Relaxed point defects in TaMg2Au3O6 (C2/m)

Each is one defect in a periodic cell, named by the atoms that it adds and removes. Nearby atoms may have rearranged, and its site needn't be the most stable one. Unless it was free, the lattice is the bulk crystal's, which may come from another functional.

One O vacancy (Au18Mg12O35Ta6, charge +2), loosely relaxed in r2SCAN:
71
Lattice="-7.1798 0 6.1673 -5.3845 9.31 0.0015 -8.9735 0 -6.1628" pbc="T T T"
O -9.848 1.468 -5.109
O -12.52 6.157 -5.142
Au -15.219 7.709 -3.15
Au -7.138 0.049 -3.083
Au -7.13 3.069 -3.079
Au -9.837 4.672 -3.09
Au -12.536 6.184 -3.08
Au -9.866 7.89 -3.111
Au -12.561 0.021 -3.02
Au -9.904 1.543 -3.032
Au -12.55 3.094 -3.032
O -15.189 7.643 -1.084
O -7.124 0.004 -1.011
O -1.749 0.021 -1.037
O -15.369 1.503 -1.034
O -7.219 3.167 -1.015
O -15.171 4.612 -1.004
O -4.415 4.641 -1.028
O -9.75 4.724 -1.044
O -12.571 6.108 -1.017
O -17.964 6.171 -0.983
O -7.207 6.157 -1.018
O -9.914 7.853 -1.041
O -12.478 0.091 -0.903
O -9.984 1.525 -0.915
O -4.525 1.513 -0.933
O -12.561 3.087 -0.946
Ta -16.026 9.097 -0.255
Mg -13.603 1.562 -0.09
Mg -10.707 3.233 -0.106
Ta -5.358 0.051 -0.021
Mg -8.083 1.564 0.03
Mg -2.714 1.557 0.049
Mg -16.184 3.086 0.027
Mg -5.386 3.096 0.033
Ta -13.458 4.648 -0.001
Ta -8.04 4.679 0.018
Mg -10.741 6.238 0.015
Mg -5.369 6.211 -0.018
Mg -8.098 7.763 -0.002
Ta -5.426 9.303 -0.016
Mg -16.153 6.117 0.06
Mg -13.366 7.72 0.054
Mg -18.852 7.775 0.054
O -14.452 0.03 1.023
O -6.296 1.489 1.04
O -14.309 3.137 1.027
O -8.962 3.179 1.008
O -17.13 4.629 1.028
O -11.72 4.637 1.013
O -6.337 4.654 1.03
O -14.302 6.122 1.032
O -8.926 6.15 1.037
O -11.606 7.816 1.035
O -6.262 7.804 0.982
O -16.945 7.873 0.985
O -14.51 9.277 0.985
O -3.538 3.201 1.07
O -9.06 9.281 1.074
Au -11.601 1.611 2.859
Au -9.071 0.042 3.057
Au -6.343 1.536 3.078
Au -9.036 3.096 3.067
Au -11.661 4.594 3.069
Au -6.286 4.615 3.095
Au -14.335 6.205 3.095
Au -8.97 6.209 3.108
Au -11.663 7.771 3.088
O -9.041 3.154 5.142
O -11.691 7.835 5.152
Ta -9.889 4.652 6.154

One Ta vacancy (Au18Mg12O36Ta5, charge -5), loosely relaxed in r2SCAN:
71
Lattice="-7.1798 0 6.1673 -5.3845 9.31 0.0015 -8.9735 0 -6.1628" pbc="T T T"
O -12.512 6.113 -5.124
O -9.992 1.764 -5.03
Au -9.887 1.575 -3.083
Au -12.551 3.096 -3.101
Au -7.195 3.092 -3.06
Au -9.862 4.647 -3.085
Au -12.565 6.208 -3.066
Au -15.289 7.703 -3.083
Au -9.867 7.725 -3.075
Au -12.489 9.3 -3.099
O -2.064 0.001 -1.122
O -15.09 1.837 -1.137
O -7.257 6.096 -1.052
O -12.423 0.002 -1.032
O -9.882 1.467 -1.005
O -4.582 1.523 -1.022
O -12.526 3.192 -1.019
O -7.236 3.152 -0.998
O -9.794 4.649 -1.01
O -4.419 4.62 -1.011
O -15.186 4.723 -1.003
O -17.947 6.138 -0.99
O -12.589 6.166 -0.994
O -15.266 7.844 -1.003
O -9.956 7.763 -1.001
O -12.523 9.304 -1.013
Ta -10.773 -0.001 0.04
Mg -13.568 1.471 -0.003
Mg -8.075 1.538 -0.007
Mg -2.571 1.49 0.009
Mg -16.165 2.961 0.011
Mg -10.743 3.103 -0.022
Mg -5.391 3.089 -0.004
Ta -13.478 4.61 -0.049
Ta -8.055 4.695 0.048
Mg -16.143 6.217 0.002
Mg -10.791 6.202 0.019
Mg -5.368 6.344 -0.014
Mg -18.962 7.814 -0.01
Mg -13.459 7.768 0.005
Mg -7.968 7.831 0.004
Ta -10.76 9.306 -0.045
O -9.013 0.002 1.011
O -11.579 1.541 0.997
O -6.268 1.461 0.998
O -8.946 3.14 0.992
O -14.276 3.207 1.049
O -3.587 3.166 0.988
O -6.347 4.581 1.002
O -17.114 4.688 1.011
O -11.74 4.657 1.01
O -9.006 6.118 1.015
O -14.298 6.154 0.996
O -16.951 7.784 1.019
O -11.652 7.839 1.001
O -9.112 9.304 1.028
O -6.443 7.468 1.134
O -19.472 9.301 1.12
Au -9.051 0.002 3.097
Au -11.669 1.579 3.071
Au -6.249 1.6 3.079
Au -8.971 3.097 3.065
Au -11.675 4.66 3.085
Au -6.281 4.651 3.081
Au -14.343 6.213 3.057
Au -8.983 6.207 3.098
Au -11.65 7.728 3.079
Au -8.974 9.306 3.081
O -11.542 7.543 5.028
O -9.022 3.192 5.122
Ta -9.869 4.652 6.166

One Ta vacancy (Au18Mg12O36Ta5, charge -4, atomic moments summing to 1 μB), loosely relaxed in r2SCAN:
71
Lattice="-7.1798 0 6.1673 -5.3845 9.31 0.0015 -8.9735 0 -6.1628" pbc="T T T"
O -12.513 6.115 -5.123
O -9.984 1.752 -5.026
Au -9.892 1.564 -3.084
Au -12.545 3.094 -3.102
Au -7.195 3.088 -3.061
Au -9.864 4.649 -3.085
Au -12.569 6.212 -3.068
Au -15.303 7.696 -3.084
Au -9.868 7.741 -3.076
Au -12.493 9.295 -3.106
O -2.045 0.002 -1.121
O -15.097 1.819 -1.14
O -7.255 6.099 -1.052
O -12.425 0 -1.039
O -9.883 1.462 -1.006
O -4.579 1.518 -1.032
O -12.529 3.188 -1.023
O -7.234 3.153 -1.001
O -9.792 4.648 -1.012
O -4.416 4.621 -1.016
O -15.183 4.721 -1.009
O -17.949 6.142 -0.994
O -12.589 6.166 -0.998
O -15.272 7.843 -1.005
O -9.951 7.77 -1.011
O -12.521 9.304 -1.022
Mg -13.568 1.475 -0.005
Mg -8.074 1.541 -0.006
Mg -2.567 1.493 0.012
Mg -16.165 2.959 0.011
Mg -10.745 3.103 -0.019
Mg -5.388 3.093 -0.008
Ta -13.476 4.611 -0.046
Ta -8.057 4.694 0.045
Mg -16.145 6.212 0.005
Mg -10.789 6.202 0.016
Mg -5.369 6.346 -0.015
Mg -18.966 7.811 -0.015
Mg -13.459 7.765 0.005
Mg -7.966 7.829 0.004
Ta -16.154 9.309 0.039
Ta -10.763 9.307 -0.042
O -9.013 0.002 1.02
O -11.583 1.535 1.007
O -6.261 1.461 1.002
O -8.945 3.14 0.996
O -14.278 3.205 1.05
O -3.585 3.162 0.991
O -6.35 4.584 1.008
O -17.117 4.685 1.015
O -11.741 4.658 1.012
O -9.003 6.12 1.02
O -14.3 6.153 0.999
O -16.954 7.788 1.029
O -11.65 7.844 1.003
O -9.109 9.305 1.036
O -6.436 7.486 1.138
O -19.49 9.301 1.119
Au -9.045 0.008 3.103
Au -11.667 1.564 3.072
Au -6.237 1.608 3.081
Au -8.967 3.094 3.066
Au -11.675 4.656 3.084
Au -6.281 4.651 3.081
Au -14.343 6.215 3.059
Au -8.991 6.211 3.099
Au -11.648 7.738 3.081
Au -8.976 9.306 3.08
O -11.55 7.555 5.023
O -9.02 3.19 5.121
Ta -9.869 4.652 6.165

One Au vacancy (Au17Mg12O36Ta6, charge -1), relaxed in r2SCAN:
71
Lattice="-7.1798 0 6.1673 -5.3845 9.31 0.0015 -8.9735 0 -6.1628" pbc="T T T"
Ta -9.016 0.068 -6.065
O -9.846 1.494 -5.178
O -12.53 6.15 -5.147
Au -12.54 0.014 -3.09
Au -7.2 0.013 -3.077
Au -12.562 3.099 -3.09
Au -7.188 3.096 -3.081
Au -9.873 4.645 -3.079
Au -12.562 6.208 -3.077
Au -15.255 7.786 -3.08
Au -9.878 7.773 -3.112
O -12.498 0.006 -1.034
O -15.275 1.491 -1.011
O -9.894 1.494 -0.985
O -4.516 1.492 -1.013
O -12.602 3.159 -1.027
O -7.209 3.159 -1.017
O -15.194 4.651 -1.005
O -9.795 4.656 -1.019
O -4.415 4.659 -1.017
O -17.984 6.146 -1.011
O -12.599 6.149 -1.006
O -7.216 6.144 -1.015
O -15.275 7.796 -1.02
O -9.916 7.816 -1.027
O -12.49 9.304 -1.015
O -7.111 9.288 -1.024
Ta -10.727 0.063 -0.106
Mg -13.461 1.54 0.002
Mg -8.092 1.543 -0.011
Mg -2.673 1.547 0.009
Mg -16.165 3.083 0.026
Mg -10.759 3.079 -0.023
Mg -5.381 3.101 -0.001
Ta -13.464 4.644 -0.005
Ta -18.845 4.662 0.007
Ta -8.071 4.651 -0.001
Mg -16.158 6.23 0.028
Mg -10.767 6.202 -0.001
Mg -5.376 6.237 -0.02
Mg -18.845 7.781 0.004
Mg -13.462 7.753 0.02
Mg -8.075 7.758 -0.019
Ta -10.768 9.305 -0.001
O -14.425 0.004 1.034
O -11.647 1.484 1.012
O -6.251 1.49 1.011
O -14.319 3.161 1.024
O -8.926 3.169 1.018
O -3.556 3.161 1.014
O -11.733 4.638 1.006
O -17.126 4.655 1.029
O -6.349 4.657 1.013
O -14.316 6.136 1.016
O -8.937 6.15 1.008
O -17.012 7.832 1.003
O -11.619 7.812 1.025
O -6.26 7.802 1.022
O -14.427 9.283 1.023
O -9.047 9.302 1.015
Au -11.666 1.535 3.076
Au -6.274 1.536 3.089
Au -8.974 3.101 3.084
Au -11.66 4.65 3.078
Au -6.287 4.654 3.086
Au -14.352 6.196 3.084
Au -8.97 6.211 3.081
Au -11.661 7.77 3.109
Au -14.356 9.275 3.083
O -9.019 3.174 5.149
O -11.703 7.835 5.164

One interstitial O atom (Au18Mg12O37Ta6, charge -2), relaxed in r2SCAN:
73
Lattice="-7.1798 0 6.1673 -5.3845 9.31 0.0015 -8.9735 0 -6.1628" pbc="T T T"
Ta -14.353 9.305 -6.131
O -12.554 6.115 -5.168
O -9.82 1.481 -5.099
Au -7.124 -0.001 -3.115
Au -12.597 3.118 -3.13
Au -7.24 3.12 -3.109
Au -9.88 4.565 -3.112
Au -12.631 6.186 -3.097
Au -10.034 7.427 -3.09
Au -12.515 -0.001 -2.995
Au -9.882 1.506 -2.978
Au -15.274 7.809 -2.982
O -7.013 0.009 -1.078
O -12.65 3.245 -1.087
O -18.038 6.07 -1.093
O -15.296 1.494 -1.005
O -4.505 1.499 -1.01
O -7.225 3.163 -1.025
O -9.794 4.642 -1.027
O -15.196 4.669 -1.032
O -4.434 4.658 -1.023
O -12.634 6.167 -1.026
O -7.204 6.159 -1.011
O -9.882 7.802 -1.007
O -7.082 9.302 -0.973
O -12.458 0.005 -0.921
O -9.914 1.469 -0.902
O -15.305 7.86 -0.911
Mg -8.057 1.538 -0.052
Mg -13.459 1.566 -0.074
Mg -10.779 3.108 -0.075
Mg -16.162 6.208 -0.082
Mg -18.845 7.747 -0.067
Mg -13.45 7.78 -0.06
Mg -2.678 1.535 0.008
Mg -16.166 3.092 -0.021
Mg -5.381 3.092 -0.028
Ta -8.081 4.644 -0.006
Ta -13.47 4.668 0.032
Mg -10.772 6.223 -0.044
Mg -5.389 6.204 0.007
Mg -8.059 7.76 0.009
Ta -10.723 9.308 -0.01
Ta -10.774 0.002 0.416
O -11.771 1.747 0.94
O -17.157 7.565 0.934
O -8.771 0.004 0.961
O -6.211 1.504 0.997
O -3.562 3.129 0.979
O -14.366 3.177 0.982
O -8.92 3.187 1.026
O -17.133 4.608 0.977
O -6.35 4.649 1
O -11.73 4.7 0.975
O -14.334 6.153 1.02
O -8.935 6.158 0.979
O -11.597 7.809 0.993
O -19.811 9.306 1.016
O -6.231 7.811 1.068
O -9.018 9.302 1.055
O -16.175 9.306 2.273
Au -8.989 6.189 3.029
Au -6.224 1.569 3.071
Au -11.828 1.876 3.081
Au -8.981 3.077 3.082
Au -11.677 4.725 3.062
Au -6.295 4.671 3.069
Au -14.372 6.221 3.086
Au -11.622 7.732 3.072
Au -14.014 9.306 3.093
O -9.019 3.119 5.144
O -11.705 7.801 5.169
Ta -9.88 4.648 6.158

One interstitial O atom (Au18Mg12O37Ta6, charge -1, atomic moments summing to 0.9 μB), relaxed in r2SCAN:
73
Lattice="-7.1798 0 6.1673 -5.3845 9.31 0.0015 -8.9735 0 -6.1628" pbc="T T T"
Ta -14.34 9.302 -6.088
O -12.533 6.119 -5.158
O -9.817 1.488 -5.095
Au -12.59 3.114 -3.129
Au -7.226 3.114 -3.1
Au -9.871 4.559 -3.11
Au -12.61 6.189 -3.088
Au -9.974 7.379 -3.121
Au -12.524 9.308 -3.092
Au -9.879 1.503 -2.986
Au -15.268 7.807 -2.989
Au -17.899 9.309 -3.01
O -7.05 0.007 -1.052
O -12.637 3.243 -1.086
O -18.031 6.067 -1.09
O -15.292 1.478 -1.002
O -4.512 1.502 -1.021
O -7.223 3.162 -1.031
O -15.178 4.654 -1.037
O -9.78 4.656 -1.042
O -4.424 4.655 -1.027
O -12.619 6.171 -1.026
O -7.2 6.153 -1.017
O -9.892 7.802 -1.018
O -7.063 9.301 -0.972
O -12.447 0.003 -0.928
O -9.919 1.452 -0.92
O -15.309 7.875 -0.927
Mg -13.455 1.575 -0.079
Mg -10.759 3.123 -0.116
Mg -16.143 6.194 -0.119
Mg -18.84 7.734 -0.07
Ta -5.341 0.001 -0.024
Mg -8.077 1.528 -0.031
Mg -2.675 1.533 -0.001
Mg -16.152 3.085 -0.026
Mg -5.383 3.086 -0.02
Ta -8.068 4.649 0.008
Ta -2.69 4.639 -0.001
Ta -13.459 4.672 0.03
Mg -10.768 6.232 -0.026
Mg -5.379 6.205 -0.007
Mg -13.466 7.791 -0.037
Mg -8.057 7.76 -0.004
Ta -10.822 0.003 0.377
O -11.715 1.757 0.912
O -17.1 7.559 0.912
O -8.898 0.003 1.02
O -6.228 1.492 1.004
O -3.559 3.13 0.981
O -14.339 3.173 0.997
O -8.919 3.184 1.017
O -17.118 4.607 0.984
O -6.338 4.648 0.999
O -11.72 4.701 0.987
O -14.327 6.153 1.013
O -8.931 6.16 0.981
O -11.609 7.824 1.004
O -19.779 9.304 1.026
O -9.027 9.304 1.046
O -6.228 7.801 1.071
O -11.105 0.005 2.34
Au -11.763 1.939 3.046
Au -8.978 6.191 3.032
Au -6.241 1.548 3.077
Au -8.96 3.088 3.078
Au -11.668 4.744 3.068
Au -6.278 4.658 3.065
Au -14.351 6.219 3.081
Au -11.632 7.752 3.079
Au -14.116 9.305 3.117
O -9.01 3.124 5.143
O -11.702 7.814 5.169

One interstitial Mg atom (Au18Mg13O36Ta6, charge +2), loosely relaxed in r2SCAN:
73
Lattice="-7.1798 0 6.1673 -5.3845 9.31 0.0015 -8.9735 0 -6.1628" pbc="T T T"
Ta -8.975 0.015 -6.137
O -9.809 1.496 -5.102
O -12.522 6.137 -5.15
Au -12.558 0.057 -3.057
Au -7.059 0.175 -3.141
Au -12.574 3.069 -3.069
Au -9.872 4.601 -3.051
Au -12.467 6.026 -3.121
Au -15.479 7.758 -3.141
Au -9.878 7.765 -3.056
Au -9.853 1.537 -3.045
Au -7.185 3.11 -3.042
Au -15.247 4.657 -3.044
Mg -13.475 7.772 -1.471
O -12.492 0.015 -0.995
O -1.741 0.036 -0.961
O -7.065 0.068 -1.048
O -15.314 1.501 -1.006
O -9.899 1.472 -0.986
O -4.512 1.513 -0.99
O -12.605 3.155 -0.997
O -7.225 3.179 -0.977
O -9.779 4.647 -0.987
O -15.167 4.676 -0.984
O -4.417 4.655 -1.006
O -17.972 6.148 -0.986
O -12.569 6.098 -1.031
O -15.374 7.82 -1.039
O -9.927 7.828 -0.996
O -7.228 6.133 -0.95
Ta -10.808 0.027 0.041
Ta -5.341 0.035 0.027
Mg -13.476 1.553 -0.016
Mg -8.075 1.554 0.015
Mg -16.155 3.107 0.03
Mg -10.765 3.109 0.004
Mg -5.389 3.116 0.02
Ta -13.461 4.61 0.038
Mg -16.158 6.203 0.037
Mg -10.762 6.208 0.009
Mg -5.386 6.197 0.016
Mg -18.838 7.749 0.048
Mg -8.084 7.753 -0.006
Mg -2.676 1.57 0.059
Ta -8.085 4.638 0.101
O -14.408 0.027 1.009
O -3.651 0.014 1.043
O -11.645 1.514 1.037
O -6.258 1.479 1.038
O -14.316 3.147 1.046
O -3.552 3.164 1.034
O -11.748 4.676 1.04
O -6.262 7.813 0.999
O -9.073 0.054 1.087
O -8.96 3.139 1.055
O -17.137 4.64 1.052
O -6.342 4.645 1.061
O -14.363 6.089 1.102
O -8.955 6.158 1.052
O -16.995 7.821 1.052
O -11.55 7.824 1.09
Mg -13.445 7.756 1.542
Au -11.664 1.619 3.108
Au -6.299 1.551 3.099
Au -8.974 3.134 3.114
Au -11.675 4.675 3.103
Au -8.974 6.156 3.116
Au -9.083 0.184 3.184
Au -14.468 6.034 3.194
Au -11.444 7.774 3.194
O -8.994 3.152 5.171
O -11.678 7.818 5.215
Ta -9.868 4.64 6.159

One interstitial Ta atom (Au18Mg12O36Ta7, charge +5), loosely relaxed in r2SCAN:
73
Lattice="-7.1798 0 6.1673 -5.3845 9.31 0.0015 -8.9735 0 -6.1628" pbc="T T T"
Ta -8.988 0.023 -6.139
O -9.791 1.497 -5.067
O -12.522 6.109 -5.132
Au -7.045 0.21 -3.146
Au -12.555 3.046 -3.106
Au -12.456 5.979 -3.117
Au -15.509 7.767 -3.133
Au -9.889 7.791 -3.063
Au -9.83 1.522 -3.022
Au -7.169 3.143 -3.041
Au -9.874 4.592 -3.038
Au -15.242 4.673 -3.011
Mg -13.46 7.769 -1.607
O -4.48 1.6 -1.05
O -7.091 0.06 -1.043
O -15.326 1.505 -1.012
O -9.849 1.457 -0.961
O -12.559 3.059 -1.033
O -7.206 3.199 -0.979
O -9.773 4.612 -0.977
O -4.423 4.679 -1.023
O -12.574 6.127 -1.008
O -17.976 6.182 -0.98
O -15.317 7.789 -1.006
O -9.949 7.805 -0.99
O -17.953 9.305 -1.044
O -1.772 0.048 -0.932
O -15.18 4.699 -0.945
O -7.237 6.142 -0.923
Ta -5.293 0.135 -0.162
Ta -10.898 0.01 -0.141
Ta -13.401 4.511 -0.137
Mg -13.507 1.533 0.025
Mg -8.043 1.582 -0.004
Mg -16.192 6.196 0.043
Mg -10.747 6.17 -0.02
Mg -8.104 7.753 0.041
Mg -2.646 1.597 0.124
Mg -16.155 3.121 0.082
Mg -10.722 3.076 0.062
Mg -5.384 3.163 0.057
Ta -8.085 4.632 0.128
Mg -5.39 6.204 0.064
Mg -18.867 7.729 0.13
O -14.415 0.03 1.021
O -3.727 0.016 1.016
O -6.229 1.425 1.023
O -11.609 1.451 1.005
O -3.556 3.182 1.022
O -11.801 4.668 1.029
O -6.277 7.834 1.015
O -9.022 0.001 1.109
O -8.932 3.118 1.086
O -14.276 3.205 1.052
O -17.151 4.661 1.071
O -6.355 4.655 1.099
O -14.342 6.141 1.142
O -8.983 6.145 1.073
O -11.641 7.799 1.091
O -16.953 7.873 1.051
Ta -13.457 7.755 1.621
Au -11.632 1.642 3.046
Au -3.636 0.06 3.055
Au -6.295 1.536 3.086
Au -8.953 3.146 3.139
Au -11.696 4.678 3.087
Au -8.985 6.154 3.132
Au -9.112 0.257 3.228
Au -14.508 5.982 3.246
Au -11.381 7.732 3.236
O -8.972 3.148 5.184
O -11.691 7.814 5.239
Ta -9.869 4.647 6.114

One interstitial Ta atom (Au18Mg12O36Ta7, charge +4, atomic moments summing to 0.8 μB), loosely relaxed in r2SCAN:
73
Lattice="-7.1798 0 6.1673 -5.3845 9.31 0.0015 -8.9735 0 -6.1628" pbc="T T T"
O -9.785 1.494 -5.071
O -12.523 6.111 -5.136
Au -7.066 0.18 -3.146
Au -12.557 3.05 -3.102
Au -12.464 6.005 -3.125
Au -15.478 7.768 -3.14
Au -9.877 7.787 -3.063
Au -9.833 1.524 -3.026
Au -7.17 3.121 -3.042
Au -9.882 4.587 -3.042
Au -15.243 4.665 -3.012
Mg -13.469 7.76 -1.469
O -7.076 0.085 -1.06
O -12.574 0.005 -1.037
O -15.321 1.516 -1.007
O -9.855 1.466 -0.962
O -4.472 1.598 -1.041
O -12.564 3.06 -1.026
O -7.204 3.194 -0.975
O -9.774 4.61 -0.977
O -4.429 4.676 -1.016
O -12.543 6.085 -1.039
O -17.98 6.181 -0.98
O -15.381 7.79 -1.041
O -9.935 7.803 -0.989
O -1.779 0.049 -0.918
O -15.185 4.698 -0.945
O -7.236 6.143 -0.906
Ta -5.29 0.126 -0.157
Ta -10.898 0.018 -0.134
Ta -13.407 4.516 -0.128
Mg -13.51 1.535 0.036
Mg -8.046 1.583 0.001
Mg -16.194 6.2 0.044
Mg -10.743 6.17 -0.016
Mg -8.097 7.751 0.049
Mg -2.643 1.596 0.13
Mg -16.155 3.12 0.088
Mg -10.726 3.082 0.065
Mg -5.384 3.155 0.06
Ta -8.078 4.638 0.112
Mg -5.392 6.205 0.066
Mg -18.87 7.735 0.127
O -14.424 0.029 1.022
O -3.718 0.019 1.02
O -6.229 1.423 1.021
O -11.623 1.461 1.007
O -14.279 3.198 1.05
O -3.553 3.183 1.024
O -11.8 4.669 1.03
O -6.27 7.834 1.017
O -16.958 7.873 1.048
O -9.038 0.02 1.093
O -8.934 3.124 1.084
O -6.352 4.645 1.098
O -17.156 4.663 1.066
O -14.341 6.139 1.115
O -8.982 6.141 1.072
O -11.605 7.803 1.073
Ta -13.442 7.763 1.564
Au -3.621 0.062 3.06
Au -6.294 1.531 3.088
Au -11.655 1.643 3.051
Au -8.952 3.148 3.137
Au -11.701 4.681 3.091
Au -8.968 6.147 3.127
Au -9.134 0.269 3.228
Au -14.519 5.969 3.238
Au -11.349 7.742 3.232
O -8.971 3.149 5.186
O -11.688 7.809 5.25
Ta -9.873 4.648 6.108
Ta -7.195 0.018 6.161

One interstitial Au atom (Au19Mg12O36Ta6, charge +1), loosely relaxed in r2SCAN:
73
Lattice="-7.1798 0 6.1673 -5.3845 9.31 0.0015 -8.9735 0 -6.1628" pbc="T T T"
O -9.891 1.434 -5.164
O -12.52 6.104 -5.189
Au -12.12 3.34 -3.176
Au -10.013 7.699 -3.151
Au -9.864 1.472 -3.114
Au -7.153 3.088 -3.13
Au -9.741 4.709 -3.127
Au -12.588 6.223 -3.125
Au -15.304 7.724 -3.119
Au -12.636 9.245 -3.101
Au -14.251 2.153 -2.618
O -4.489 1.484 -1.079
O -7.216 3.174 -1.077
O -12.456 3.268 -1.074
O -9.777 4.661 -1.061
O -17.975 6.159 -1.07
O -12.617 6.162 -1.053
O -15.32 7.773 -1.058
O -9.934 7.776 -1.091
O -9.912 1.474 -1.046
O -4.425 4.637 -1.047
O -15.181 4.655 -1.03
O -7.205 6.128 -1.041
O -7.211 9.234 -1.013
O -17.959 9.284 -1.043
O -12.567 9.256 -1.048
O -15.326 1.474 -0.885
Mg -8.092 1.549 -0.12
Ta -16.202 9.276 -0.109
Ta -10.788 9.299 -0.104
Mg -2.711 1.527 -0.013
Mg -16.161 3.08 0.044
Mg -10.75 3.092 0.01
Mg -5.363 3.1 -0.023
Ta -8.065 4.639 -0.042
Ta -13.434 4.656 -0.047
Mg -16.148 6.197 -0.002
Mg -10.773 6.195 -0.038
Mg -5.389 6.182 -0.003
Mg -18.889 7.727 -0.015
Mg -13.489 7.734 -0.004
Mg -8.115 7.718 0.014
Mg -13.5 1.474 0.139
O -6.235 1.504 0.814
O -11.649 1.467 0.97
O -8.938 3.139 0.971
O -14.284 3.154 0.977
O -3.49 3.17 0.952
O -6.359 4.641 1.006
O -17.115 4.656 0.983
O -11.73 4.662 1.006
O -14.307 6.128 1.003
O -8.957 6.121 0.98
O -17.079 7.795 0.962
O -11.628 7.804 0.968
O -6.268 7.778 0.996
O -19.883 9.212 1.02
O -14.59 9.181 1.026
O -9.118 9.269 0.993
Au -7.302 0.958 2.617
Au -11.695 1.558 3.03
Au -8.996 3.136 3.042
Au -8.978 6.187 3.034
Au -11.664 7.69 3.034
Au -9.015 9.246 3.048
Au -11.653 4.653 3.059
Au -6.297 4.707 3.066
Au -14.323 6.139 3.064
Au -14.79 9.035 3.126
O -8.982 3.139 5.103
O -11.735 7.771 5.104
Ta -9.85 4.657 6.055
Ta -12.615 9.265 6.087

One interstitial Au atom (Au19Mg12O36Ta6, charge +2, atomic moments summing to 1 μB), relaxed in r2SCAN:
73
Lattice="-7.1798 0 6.1673 -5.3845 9.31 0.0015 -8.9735 0 -6.1628" pbc="T T T"
O -9.888 1.438 -5.167
O -12.523 6.109 -5.184
Au -12.112 3.347 -3.165
Au -9.863 1.464 -3.114
Au -7.151 3.084 -3.129
Au -15.258 4.696 -3.094
Au -9.744 4.695 -3.132
Au -12.588 6.225 -3.122
Au -15.304 7.725 -3.12
Au -10.024 7.698 -3.143
Au -12.639 9.244 -3.107
Au -14.239 2.142 -2.662
O -4.493 1.486 -1.072
O -7.212 3.174 -1.076
O -12.451 3.271 -1.079
O -9.768 4.659 -1.072
O -17.976 6.159 -1.072
O -12.618 6.161 -1.054
O -15.329 7.779 -1.063
O -9.943 7.778 -1.089
O -17.953 9.281 -1.051
O -12.562 9.254 -1.056
O -9.912 1.463 -1.046
O -4.417 4.64 -1.049
O -15.17 4.653 -1.042
O -7.202 6.125 -1.047
O -7.218 9.228 -1.019
O -15.32 1.474 -0.904
Mg -8.088 1.546 -0.13
Ta -16.204 9.277 -0.093
Ta -10.791 9.306 -0.1
Mg -2.71 1.53 -0.014
Mg -16.157 3.079 0.032
Mg -10.748 3.09 0.004
Mg -5.361 3.097 -0.014
Ta -8.06 4.639 -0.043
Ta -13.429 4.653 -0.037
Mg -16.147 6.197 -0.008
Mg -10.773 6.194 -0.038
Mg -5.387 6.186 -0.005
Mg -18.891 7.73 -0.022
Mg -13.491 7.731 -0.011
Mg -8.115 7.716 0.016
Mg -13.498 1.475 0.13
O -6.247 1.495 0.831
O -11.649 1.467 0.975
O -8.941 3.143 0.978
O -14.282 3.152 0.978
O -3.479 3.176 0.966
O -6.357 4.638 1.015
O -17.106 4.655 0.984
O -11.723 4.659 1.012
O -14.31 6.122 1.005
O -8.955 6.117 0.981
O -17.085 7.793 0.974
O -11.634 7.809 0.979
O -6.27 7.782 0.998
O -19.887 9.215 1.018
O -14.587 9.169 1.034
O -9.12 9.271 1.005
Au -7.336 0.989 2.649
Au -11.697 1.556 3.036
Au -9.01 3.15 3.036
Au -8.973 6.188 3.033
Au -11.674 7.718 3.029
Au -11.644 4.655 3.062
Au -14.321 6.123 3.062
Au -14.802 9.013 3.125
Au -9.011 9.242 3.052
O -8.986 3.147 5.092
O -11.738 7.782 5.089
Ta -9.848 4.663 6.065
Ta -12.616 9.273 6.089

O in place of one Mg atom (Au18Mg11O37Ta6, charge -2), loosely relaxed in r2SCAN:
72
Lattice="-7.1798 0 6.1673 -5.3845 9.31 0.0015 -8.9735 0 -6.1628" pbc="T T T"
O -12.531 6.085 -5.159
O -9.926 1.25 -5.06
Au -9.88 1.503 -3.055
Au -12.528 3.099 -3.088
Au -7.161 3.085 -3.081
Au -12.528 6.18 -3.084
Au -15.234 7.749 -3.141
Au -9.855 7.768 -3.073
Au -12.554 9.278 -3.086
Au -9.861 4.726 -2.924
O -14.995 4.858 -1.155
O -15.218 1.353 -1.092
O -15.271 7.854 -1.062
O -4.571 1.44 -1.023
O -9.894 1.519 -0.997
O -12.577 3.141 -1.028
O -7.211 3.141 -1.031
O -4.412 4.668 -1.029
O -17.945 6.14 -0.997
O -7.219 6.114 -1.039
O -12.514 6.159 -1.003
O -9.887 7.798 -0.992
O -17.868 9.292 -1.014
O -12.479 9.282 -1.017
O -7.109 9.281 -1.045
O -9.803 4.621 -0.926
Mg -16.09 6.22 -0.104
Ta -16.142 0.062 -0.026
Mg -8.06 1.53 -0.027
Mg -2.669 1.519 0
Mg -13.486 1.558 -0.009
Mg -10.775 3.101 0.035
Mg -5.349 3.088 -0.047
Ta -13.498 4.611 -0.005
Ta -8.039 4.641 0.009
Mg -10.765 6.191 0.038
Mg -5.334 6.193 -0.009
Mg -18.858 7.714 0.028
Mg -13.439 7.727 -0.035
Mg -8.036 7.742 0.002
Ta -16.153 9.308 -0.01
Ta -10.761 9.286 0.023
O -16.975 3.896 0.402
O -11.621 1.485 1.003
O -6.242 1.502 0.993
O -8.886 3.119 0.977
O -3.542 3.136 1.022
O -6.325 4.605 0.982
O -11.701 4.674 1.013
O -8.898 6.136 1.027
O -14.316 6.16 0.997
O -6.224 7.739 0.964
O -16.99 7.843 1.015
O -11.63 7.81 1.041
O -19.8 9.296 1.022
O -14.411 9.285 0.992
O -9.039 9.277 1.018
O -14.13 3.167 1.077
O -17.134 5.107 1.274
Au -9.079 3.047 2.99
Au -6.231 4.672 3.02
Au -11.687 1.517 3.075
Au -6.262 1.541 3.052
Au -11.673 4.661 3.075
Au -14.337 6.199 3.061
Au -8.939 6.174 3.097
Au -11.658 7.749 3.113
Au -14.347 9.279 3.059
Au -8.97 9.279 3.086
O -9.461 3.019 4.934
O -11.68 7.77 5.166
Ta -9.796 4.557 6.11
